Relaxed structures from a DFT study of gaseous SbCl2Br; name: bromodichloroantimony

They can include metastable forms and fragments. An ion may have rearranged or come apart. Learned potentials proposed many of the starting structures.

The neutral form of SbCl2Br (1 Br, 2 Cl and 1 Sb atoms, singlet), relaxed in ωB97X-D3(BJ):
4
pbc="F F F"
Sb -0.717 -0.033 -0.524
Cl 1.212 -1.147 -1.176
Cl 0.273 2.023 -0.104
Br -0.768 -0.843 1.804

The cation of SbCl2Br (1 Br, 2 Cl and 1 Sb atoms, charge +1, doublet), relaxed in ωB97X-D3(BJ):
4
pbc="F F F"
Sb -0.401 -0.115 -0.461
Cl 1.599 -1.034 -0.917
Cl -0.041 2.096 -0.278
Br -1.157 -0.947 1.656

The anion of SbCl2Br (1 Br, 2 Cl and 1 Sb atoms, charge -1, doublet), relaxed in ωB97X-D3(BJ):
4
pbc="F F F"
Sb -0.458 0.328 0.17
Cl 1.426 -0.852 -0.635
Cl 0.272 2.401 -1.15
Br -1.24 -1.876 1.616
